Relaxed structures from a DFT study of the Σ37 (610)[001] symmetric tilt grain boundary in diamond-cubic Ge

They can include metastable forms and reference structures, such as a clean host or a free molecule. Learned potentials proposed many of the starting structures, and made any amorphous part.

One form of the boundary (Ge132), relaxed in r2SCAN:
132
Lattice="5.6767 0 0 2.8383 17.2649 0 0 0 31.2886" pbc="T T T"
Ge 3.046 3.234 0.074
Ge 4.417 10.335 0.417
Ge 0.201 0.323 0.537
Ge 1.541 7.619 0.912
Ge 5.975 14.785 0.982
Ge 4.387 4.898 1.276
Ge 1.551 2.051 1.597
Ge 3.046 11.944 1.641
Ge 5.765 9.191 2.145
Ge 7.367 16.405 2.193
Ge 2.96 6.475 2.577
Ge 4.636 13.587 2.61
Ge 5.839 3.716 2.809
Ge 2.996 0.835 3.104
Ge 7.238 10.762 3.329
Ge 3.236 15.177 3.744
Ge 4.346 8.067 3.898
Ge 4.339 2.481 4.238
Ge 1.485 5.286 4.155
Ge 5.953 12.536 4.443
Ge 4.62 16.898 4.815
Ge 2.869 9.666 5.165
Ge 2.343 13.659 5.457
Ge 2.837 3.885 5.615
Ge 5.71 6.797 5.554
Ge 5.628 1.036 5.66
Ge 4.015 11.802 5.854
Ge 6.556 16.952 6.486
Ge 1.261 2.555 7.002
Ge 4.189 5.393 7.005
Ge 1.406 8.349 7.033
Ge 7.74 15.075 7.457
Ge 2.548 0.911 8.187
Ge 4.672 11.755 8.224
Ge 5.483 3.858 8.409
Ge 2.722 6.727 8.494
Ge 6.512 13.482 8.827
Ge 5.675 9.555 8.9
Ge 3.845 16.413 9.039
Ge 4.075 2.184 9.619
Ge 2.74 12.24 9.773
Ge 1.302 5.114 9.877
Ge 4.168 7.899 10.152
Ge 5.349 14.963 10.353
Ge 5.458 0.501 10.703
Ge 7.036 10.488 10.775
Ge 2.635 3.445 11.131
Ge 5.525 6.271 11.48
Ge 3.994 13.367 11.528
Ge 6.848 16.19 11.866
Ge 2.767 8.907 11.962
Ge 1.216 1.766 12.282
Ge 5.551 11.685 12.434
Ge 4.072 4.64 12.714
Ge 2.571 14.558 13.074
Ge 1.277 7.359 13.176
Ge 2.618 0.128 13.452
Ge 4.137 10.079 13.639
Ge 5.44 2.971 13.883
Ge 6.9 12.842 14.14
Ge 2.66 5.754 14.409
Ge 4.064 15.744 14.611
Ge 5.565 8.507 14.87
Ge 4.027 1.315 15.051
Ge 2.699 11.229 15.287
Ge 1.159 4.151 15.542
Ge 5.469 14.031 15.718
Ge 4.098 6.93 16.062
Ge 8.314 16.942 16.181
Ge 2.54 2.48 16.627
Ge 6.974 9.646 16.557
Ge 4.128 12.367 16.92
Ge 6.964 15.214 17.241
Ge 5.469 5.321 17.286
Ge 1.148 0.86 17.837
Ge 2.75 8.074 17.79
Ge 5.555 10.79 18.221
Ge 3.879 3.678 18.254
Ge 2.676 13.549 18.453
Ge 5.519 16.43 18.748
Ge 1.277 6.503 18.973
Ge 5.279 2.088 19.389
Ge 4.169 9.198 19.542
Ge 7.03 11.978 19.8
Ge 4.176 14.784 19.882
Ge 2.562 4.729 20.087
Ge 3.895 0.367 20.459
Ge 5.646 7.598 20.81
Ge 6.172 3.606 21.101
Ge 2.805 10.467 21.198
Ge 5.678 13.38 21.26
Ge 2.887 16.229 21.304
Ge 4.5 5.463 21.498
Ge 1.959 0.313 22.13
Ge 4.326 11.872 22.649
Ge 7.254 14.71 22.646
Ge 7.109 8.916 22.678
Ge 0.775 2.19 23.101
Ge 5.967 16.354 23.831
Ge 3.843 5.51 23.869
Ge 5.793 10.538 24.138
Ge 3.032 13.407 24.053
Ge 2.003 3.783 24.471
Ge 2.84 7.71 24.544
Ge 4.67 0.851 24.683
Ge 4.44 15.081 25.264
Ge 5.775 5.025 25.417
Ge 7.213 12.151 25.521
Ge 4.347 9.365 25.797
Ge 3.166 2.302 25.997
Ge 3.057 16.764 26.348
Ge 1.479 6.777 26.419
Ge 5.88 13.82 26.776
Ge 2.99 10.994 27.124
Ge 4.521 3.898 27.172
Ge 1.667 1.075 27.511
Ge 5.748 8.357 27.606
Ge 7.299 15.499 27.927
Ge 2.964 5.58 28.078
Ge 4.443 12.625 28.358
Ge 5.944 2.707 28.718
Ge 7.238 9.906 28.82
Ge 5.897 17.137 29.096
Ge 4.378 7.186 29.284
Ge 3.075 14.294 29.528
Ge 1.615 4.423 29.784
Ge 5.855 11.511 30.053
Ge 4.451 1.521 30.255
Ge 2.95 8.758 30.514
Ge 4.488 15.95 30.695
Ge 5.816 6.036 30.931
Ge 7.356 13.114 31.187

One form of the boundary (Ge132), relaxed in r2SCAN:
132
Lattice="5.6767 0 0 2.8383 17.2649 0 0 0 31.2022" pbc="T T T"
Ge 1.338 0.135 0.099
Ge 2.656 7.313 0.475
Ge 6.961 14.582 0.536
Ge 5.471 4.583 0.783
Ge 4.124 11.802 1.035
Ge 2.727 1.741 1.319
Ge 6.894 8.937 1.636
Ge 2.789 16.156 1.674
Ge 4.044 6.12 2.13
Ge 5.539 13.479 2.189
Ge 1.246 3.439 2.358
Ge 2.692 10.632 2.648
Ge 4.205 0.444 2.853
Ge 5.475 7.722 3.323
Ge 4.181 15.122 3.43
Ge 2.591 4.924 3.792
Ge 7.031 12.364 3.755
Ge 5.563 2.154 3.893
Ge 4.031 9.448 4.314
Ge 5.687 16.692 4.661
Ge 3.69 3.161 5.132
Ge 1.106 6.484 5.104
Ge 2.716 14.03 5.05
Ge 5.53 11.185 5.225
Ge 1.794 1.531 5.309
Ge 2.506 8.298 5.931
Ge 4.221 12.783 6.477
Ge 7.085 15.596 6.492
Ge 6.812 10.041 6.895
Ge 4.643 3.464 7.377
Ge 5.493 5.813 7.369
Ge 0.946 1.793 7.548
Ge 3.826 7.63 7.864
Ge 2.987 11.274 7.881
Ge 5.749 14.066 7.936
Ge 8.456 16.913 8.276
Ge 4.901 9.749 8.468
Ge 2.899 2.521 8.926
Ge 7.203 12.547 9.339
Ge 4.321 15.333 9.514
Ge 6.396 5.784 9.679
Ge 4.253 0.771 10.022
Ge 2.566 7.427 9.972
Ge 5.844 10.822 10.456
Ge 1.645 3.722 10.64
Ge 2.979 13.739 10.854
Ge 4.462 6.392 11.164
Ge 5.721 16.433 11.241
Ge 1.629 9.169 11.514
Ge 5.775 2.007 11.612
Ge 4.376 12.031 12.012
Ge 3.078 4.745 12.342
Ge 7.198 14.854 12.454
Ge 1.487 0.37 12.843
Ge 5.826 7.651 12.769
Ge 3.012 10.351 13.17
Ge 4.441 3.071 13.411
Ge 5.836 13.183 13.635
Ge 1.59 5.997 13.878
Ge 2.94 16.013 14.075
Ge 4.438 8.794 14.433
Ge 2.933 1.47 14.503
Ge 7.256 11.516 14.79
Ge 5.847 4.33 14.998
Ge 4.395 14.38 15.237
Ge 2.991 7.153 15.548
Ge 7.177 17.13 15.7
Ge 1.554 2.683 16.138
Ge 5.859 9.952 16.077
Ge 3.044 12.682 16.384
Ge 4.391 5.463 16.636
Ge 5.788 15.524 16.92
Ge 1.621 8.328 17.238
Ge 5.726 1.109 17.275
Ge 4.471 11.145 17.731
Ge 2.976 3.786 17.791
Ge 7.269 13.826 17.96
Ge 5.823 6.633 18.249
Ge 4.31 16.821 18.454
Ge 3.04 9.543 18.924
Ge 4.334 2.142 19.031
Ge 1.484 4.9 19.356
Ge 5.923 12.341 19.393
Ge 2.952 15.111 19.494
Ge 4.484 7.817 19.915
Ge 2.828 0.573 20.262
Ge 5.799 3.235 20.652
Ge 7.409 10.781 20.706
Ge 4.825 14.103 20.734
Ge 2.985 6.08 20.827
Ge 6.721 15.734 20.911
Ge 6.009 8.967 21.532
Ge 1.43 1.669 22.093
Ge 4.294 4.481 22.078
Ge 1.703 7.224 22.496
Ge 3.022 11.452 22.97
Ge 3.872 13.801 22.978
Ge 7.569 15.472 23.149
Ge 2.766 3.199 23.537
Ge 5.528 5.991 23.482
Ge 4.689 9.635 23.466
Ge 0.059 0.351 23.877
Ge 3.614 7.516 24.07
Ge 5.616 14.744 24.527
Ge 1.312 4.718 24.941
Ge 4.194 1.932 25.115
Ge 2.119 11.481 25.28
Ge 5.949 9.838 25.573
Ge 4.262 16.494 25.623
Ge 2.671 6.443 26.057
Ge 6.87 13.543 26.241
Ge 5.536 3.526 26.455
Ge 2.794 0.832 26.842
Ge 4.053 10.873 26.765
Ge 6.886 8.096 27.115
Ge 2.74 15.258 27.214
Ge 4.139 5.234 27.613
Ge 5.437 12.52 27.943
Ge 1.317 2.411 28.055
Ge 2.689 9.614 28.37
Ge 7.028 16.895 28.444
Ge 5.503 6.914 28.771
Ge 4.074 14.194 29.012
Ge 2.679 4.081 29.236
Ge 6.925 11.268 29.479
Ge 5.575 1.252 29.676
Ge 4.077 8.471 30.034
Ge 5.582 15.794 30.104
Ge 1.259 5.749 30.391
Ge 2.668 12.935 30.599
Ge 4.12 2.885 30.838
Ge 5.524 10.112 31.149

One form of the boundary (Ge132), relaxed in r2SCAN:
132
Lattice="5.6767 0 0 2.8383 17.2649 0 0 0 30.9183" pbc="T T T"
Ge 2.977 3.561 0.156
Ge 7.32 13.352 0.226
Ge 0.148 0.663 0.531
Ge 4.422 10.574 0.83
Ge 5.871 15.021 1.216
Ge 1.516 7.907 1.27
Ge 4.329 5.18 1.44
Ge 1.486 2.361 1.628
Ge 2.985 12.155 2.025
Ge 7.308 16.75 2.151
Ge 5.786 9.484 2.643
Ge 5.805 3.956 2.905
Ge 2.943 6.702 2.86
Ge 4.551 13.824 2.922
Ge 2.988 1.184 3.06
Ge 3.181 15.628 3.696
Ge 7.272 11.089 3.942
Ge 4.319 2.715 4.311
Ge 1.455 5.405 4.338
Ge 4.298 8.233 4.3
Ge 1.728 0.024 4.703
Ge 5.974 13.048 4.844
Ge 7.518 14.867 5.521
Ge 5.539 1.198 5.683
Ge 2.764 3.912 5.745
Ge 5.624 6.737 5.782
Ge 2.796 9.642 5.829
Ge 6.483 16.945 6.235
Ge 1.306 2.457 7.124
Ge 5.054 12.859 7.135
Ge 4.182 5.247 7.192
Ge 1.347 8.073 7.308
Ge 3.194 14.535 7.513
Ge 4.008 10.753 7.818
Ge 2.674 0.736 8.181
Ge 5.521 3.7 8.559
Ge 2.7 6.472 8.714
Ge 6.941 13.485 8.653
Ge 5.539 9.165 9.016
Ge 4.071 16.282 9.104
Ge 4.15 1.971 9.671
Ge 2.624 11.738 9.657
Ge 1.312 4.882 10.07
Ge 5.564 14.719 10.263
Ge 4.142 7.577 10.353
Ge 5.529 0.259 10.734
Ge 6.894 10.178 10.841
Ge 2.689 3.184 11.229
Ge 4.102 12.993 11.243
Ge 5.533 6.004 11.685
Ge 6.953 15.901 11.881
Ge 2.699 8.639 12.062
Ge 1.265 1.505 12.332
Ge 5.508 11.381 12.464
Ge 4.092 4.368 12.863
Ge 2.701 14.174 12.893
Ge 1.277 7.103 13.364
Ge 5.525 17.113 13.438
Ge 4.116 9.793 13.72
Ge 5.517 2.718 13.972
Ge 6.978 12.517 14.064
Ge 4.139 15.38 14.466
Ge 2.697 5.51 14.577
Ge 4.074 1.056 15.043
Ge 5.546 8.257 15.039
Ge 2.696 10.916 15.357
Ge 5.538 13.704 15.615
Ge 1.195 3.913 15.685
Ge 8.367 16.602 15.99
Ge 4.093 6.691 16.289
Ge 2.644 2.244 16.675
Ge 6.999 9.358 16.729
Ge 4.186 12.085 16.899
Ge 7.029 14.904 17.087
Ge 5.53 5.11 17.485
Ge 1.207 0.515 17.61
Ge 2.729 7.781 18.102
Ge 5.572 10.563 18.319
Ge 3.964 3.441 18.381
Ge 2.71 13.309 18.365
Ge 5.527 16.081 18.519
Ge 5.334 1.636 19.155
Ge 1.243 6.176 19.401
Ge 4.217 9.032 19.759
Ge 7.06 11.86 19.797
Ge 4.196 14.55 19.77
Ge 6.787 17.241 20.162
Ge 2.541 4.217 20.303
Ge 0.997 2.398 20.98
Ge 2.976 16.067 21.143
Ge 2.891 10.528 21.241
Ge 5.751 13.353 21.205
Ge 5.719 7.623 21.288
Ge 2.032 0.32 21.694
Ge 3.461 4.406 22.595
Ge 7.209 14.808 22.583
Ge 4.333 12.018 22.651
Ge 7.168 9.192 22.767
Ge 5.321 2.73 22.972
Ge 4.507 6.512 23.277
Ge 5.841 16.529 23.64
Ge 2.994 13.565 24.018
Ge 1.574 3.78 24.112
Ge 5.815 10.793 24.173
Ge 2.976 8.1 24.476
Ge 4.444 0.982 24.564
Ge 5.891 5.527 25.116
Ge 4.365 15.294 25.13
Ge 7.203 12.383 25.529
Ge 2.951 2.546 25.722
Ge 4.373 9.688 25.813
Ge 2.986 17.006 26.193
Ge 1.621 7.087 26.3
Ge 4.413 4.272 26.702
Ge 5.826 14.081 26.688
Ge 2.982 11.261 27.144
Ge 1.562 1.364 27.34
Ge 5.816 8.626 27.521
Ge 7.25 15.76 27.791
Ge 3.007 5.884 27.923
Ge 4.423 12.897 28.322
Ge 5.814 3.09 28.352
Ge 7.238 10.162 28.824
Ge 2.99 0.152 28.897
Ge 4.399 7.472 29.179
Ge 2.998 14.547 29.431
Ge 1.537 4.748 29.523
Ge 4.376 1.885 29.926
Ge 5.818 11.755 30.037
Ge 2.969 9.008 30.498
Ge 4.441 16.209 30.502
Ge 5.819 6.349 30.816

The cleaved cell (Ge132), relaxed in r2SCAN:
132
Lattice="5.6767 0 0 2.8383 17.2649 0 0 0 44.2022" pbc="T T F"
Ge 1.681 7.469 6.91
Ge 3.875 13.582 6.94
Ge 6.866 9.744 7.645
Ge 1.294 1.998 7.917
Ge 2.895 11.552 8.149
Ge 7.932 15.154 8.058
Ge 5.466 6.184 8.203
Ge 3.532 7.776 8.629
Ge 5.241 3.765 8.716
Ge 5.729 14.121 8.673
Ge 4.692 9.99 8.879
Ge 3.115 17.206 9.152
Ge 3.084 2.666 9.639
Ge 7.158 12.487 9.944
Ge 4.459 15.414 10.347
Ge 6.289 5.754 10.562
Ge 4.368 0.877 10.798
Ge 2.562 7.4 10.832
Ge 5.752 10.782 11.033
Ge 1.712 3.703 11.43
Ge 2.997 13.717 11.478
Ge 5.839 16.51 12.042
Ge 4.421 6.383 12.061
Ge 1.516 9.15 12.235
Ge 5.835 2.03 12.44
Ge 4.367 12.009 12.673
Ge 3.057 4.728 13.2
Ge 7.258 14.831 13.159
Ge 1.552 0.384 13.642
Ge 5.798 7.665 13.61
Ge 2.969 10.35 13.861
Ge 4.477 3.078 14.233
Ge 5.84 13.169 14.324
Ge 1.578 6.007 14.708
Ge 2.989 15.981 14.811
Ge 4.388 8.825 15.213
Ge 2.973 1.467 15.313
Ge 7.251 11.514 15.516
Ge 5.855 4.334 15.826
Ge 4.429 14.353 15.977
Ge 2.987 7.165 16.357
Ge 7.217 17.094 16.455
Ge 5.851 9.967 16.837
Ge 1.577 2.673 16.937
Ge 3.053 12.666 17.12
Ge 4.39 5.467 17.445
Ge 5.816 15.495 17.672
Ge 5.748 1.079 18.048
Ge 1.606 8.337 18.026
Ge 4.472 11.145 18.502
Ge 2.988 3.773 18.592
Ge 7.29 13.799 18.717
Ge 5.827 6.63 19.049
Ge 4.336 16.789 19.217
Ge 3.044 9.538 19.705
Ge 4.351 2.114 19.809
Ge 1.491 4.887 20.147
Ge 5.938 12.326 20.161
Ge 2.972 15.082 20.255
Ge 4.483 7.808 20.708
Ge 2.843 0.546 21.034
Ge 5.815 3.208 21.435
Ge 7.412 10.763 21.486
Ge 4.845 14.084 21.507
Ge 2.993 6.058 21.618
Ge 6.745 15.711 21.676
Ge 6.015 8.949 22.322
Ge 1.447 1.643 22.874
Ge 4.305 4.452 22.86
Ge 1.707 7.198 23.284
Ge 3.024 11.436 23.749
Ge 3.885 13.781 23.751
Ge 7.584 15.456 23.917
Ge 2.784 3.169 24.324
Ge 5.534 5.959 24.272
Ge 4.688 9.623 24.25
Ge 0.073 0.332 24.659
Ge 3.626 7.492 24.848
Ge 5.623 14.743 25.289
Ge 1.331 4.687 25.728
Ge 4.208 1.898 25.908
Ge 2.115 11.481 26.057
Ge 5.943 9.836 26.354
Ge 4.262 16.477 26.407
Ge 2.686 6.428 26.835
Ge 6.866 13.549 27.007
Ge 5.559 3.49 27.245
Ge 4.046 10.88 27.542
Ge 2.8 0.799 27.634
Ge 6.892 8.084 27.881
Ge 2.734 15.251 27.999
Ge 4.169 5.216 28.375
Ge 5.421 12.549 28.698
Ge 1.328 2.364 28.864
Ge 2.667 9.623 29.136
Ge 7.014 16.866 29.256
Ge 5.528 6.896 29.551
Ge 4.058 14.2 29.805
Ge 2.716 4.059 29.985
Ge 6.897 11.307 30.225
Ge 5.578 1.205 30.501
Ge 4.081 8.475 30.768
Ge 5.561 15.785 30.937
Ge 1.325 5.708 31.159
Ge 2.644 12.952 31.38
Ge 4.124 2.865 31.619
Ge 5.478 10.162 31.864
Ge 1.308 0.099 32.188
Ge 2.716 7.293 32.428
Ge 6.937 14.57 32.57
Ge 5.525 4.548 32.744
Ge 4.065 11.825 33.039
Ge 2.72 1.77 33.322
Ge 6.883 8.946 33.443
Ge 2.752 16.102 33.793
Ge 4.233 6.157 34.071
Ge 5.519 13.447 34.219
Ge 1.27 3.458 34.478
Ge 2.571 10.606 34.6
Ge 4.134 0.477 34.895
Ge 5.62 7.862 35.24
Ge 3.998 14.869 35.553
Ge 2.564 5.28 35.683
Ge 6.802 12.149 35.884
Ge 5.433 2.232 36.082
Ge 3.682 9.056 36.263
Ge 5.634 16.506 36.62
Ge 4.512 11.339 36.752
Ge 3.435 3.345 36.937
Ge 1.877 1.433 36.96
Ge 1.711 7.301 36.986
Ge 2.936 13.296 37.292

The cleaved cell (Ge132), relaxed in r2SCAN with forces of up to 0.11 eV/Å left:
132
Lattice="5.6767 0 0 2.8383 17.2649 0 0 0 44.2022" pbc="T T F"
Ge 4.011 13.632 6.826
Ge 1.196 2.002 7.797
Ge 5.361 6.079 7.829
Ge 1.72 9.646 7.804
Ge 8.019 15.166 7.956
Ge 3.254 11.584 8.076
Ge 3.442 7.881 8.439
Ge 5.055 3.73 8.578
Ge 5.849 14.097 8.575
Ge 4.96 9.853 8.811
Ge 3.109 17.216 9.049
Ge 2.997 2.598 9.525
Ge 7.271 12.421 9.82
Ge 4.472 15.367 10.223
Ge 6.19 5.766 10.276
Ge 2.463 7.437 10.642
Ge 4.316 0.837 10.687
Ge 5.826 10.778 10.967
Ge 1.615 3.723 11.247
Ge 3.018 13.697 11.38
Ge 4.36 6.392 11.84
Ge 5.81 16.491 11.942
Ge 1.504 9.117 12.167
Ge 5.78 2.034 12.297
Ge 4.378 11.995 12.566
Ge 2.983 4.749 13.005
Ge 7.234 14.807 13.036
Ge 1.499 0.387 13.507
Ge 5.722 7.633 13.457
Ge 2.967 10.333 13.752
Ge 4.408 3.097 14.063
Ge 5.828 13.154 14.22
Ge 1.52 5.994 14.555
Ge 2.955 15.978 14.682
Ge 4.359 8.796 15.092
Ge 2.926 1.475 15.167
Ge 7.236 11.496 15.397
Ge 5.798 4.324 15.674
Ge 4.399 14.35 15.85
Ge 2.928 7.15 16.215
Ge 7.171 17.097 16.313
Ge 5.824 9.945 16.706
Ge 1.519 2.666 16.793
Ge 3.025 12.661 16.997
Ge 4.339 5.456 17.3
Ge 5.778 15.497 17.543
Ge 5.704 1.071 17.913
Ge 1.567 8.319 17.899
Ge 2.937 3.764 18.448
Ge 4.442 11.132 18.368
Ge 7.254 13.797 18.583
Ge 5.776 6.617 18.911
Ge 4.293 16.784 19.086
Ge 3.006 9.529 19.57
Ge 4.301 2.104 19.668
Ge 1.442 4.874 20.007
Ge 5.903 12.319 20.026
Ge 2.934 15.076 20.126
Ge 4.44 7.797 20.573
Ge 2.8 0.537 20.902
Ge 5.766 3.195 21.295
Ge 7.376 10.757 21.353
Ge 4.806 14.074 21.374
Ge 2.943 6.048 21.476
Ge 6.704 15.702 21.546
Ge 5.971 8.946 22.182
Ge 1.403 1.634 22.737
Ge 4.26 4.444 22.719
Ge 1.663 7.197 23.139
Ge 2.985 11.429 23.622
Ge 3.848 13.771 23.619
Ge 7.547 15.442 23.786
Ge 5.487 5.96 24.12
Ge 4.65 9.616 24.117
Ge 2.735 3.162 24.185
Ge 5.709 0.32 24.526
Ge 3.579 7.489 24.705
Ge 5.587 14.728 25.16
Ge 1.285 4.694 25.575
Ge 4.17 1.893 25.765
Ge 2.074 11.47 25.931
Ge 5.908 9.821 26.225
Ge 4.233 16.47 26.273
Ge 2.641 6.426 26.691
Ge 6.824 13.535 26.887
Ge 5.511 3.499 27.087
Ge 4.007 10.862 27.412
Ge 2.765 0.8 27.501
Ge 6.861 8.079 27.759
Ge 2.701 15.236 27.862
Ge 4.119 5.218 28.228
Ge 5.376 12.523 28.582
Ge 1.299 2.4 28.694
Ge 2.652 9.605 29.024
Ge 7.003 16.863 29.112
Ge 5.485 6.881 29.406
Ge 4.018 14.189 29.682
Ge 2.676 4.08 29.859
Ge 6.872 11.287 30.103
Ge 5.559 1.238 30.314
Ge 4.066 8.45 30.66
Ge 5.539 15.768 30.789
Ge 1.252 5.725 31.034
Ge 2.581 12.947 31.273
Ge 4.114 2.887 31.454
Ge 5.498 10.111 31.769
Ge 1.321 0.143 31.957
Ge 2.65 7.307 32.309
Ge 6.866 14.556 32.489
Ge 5.501 4.525 32.64
Ge 4.073 11.796 32.856
Ge 2.714 1.797 33.148
Ge 6.903 8.983 33.442
Ge 2.731 16.18 33.513
Ge 4.045 6.054 33.907
Ge 5.366 13.418 34.155
Ge 1.249 3.421 34.308
Ge 2.662 10.686 34.595
Ge 4.215 0.568 34.687
Ge 5.492 7.696 35.016
Ge 3.983 15.112 35.329
Ge 2.758 4.849 35.654
Ge 7.042 12.536 35.766
Ge 5.64 2.122 35.976
Ge 4.204 9.47 36.181
Ge 5.922 16.307 36.348
Ge 2.254 1.326 36.84
Ge 1.141 6.478 36.765
Ge 2.076 8.676 37.05
Ge 6.187 10.601 37.042
Ge 7.893 14.55 37.073
Ge 3.825 3.27 37.376
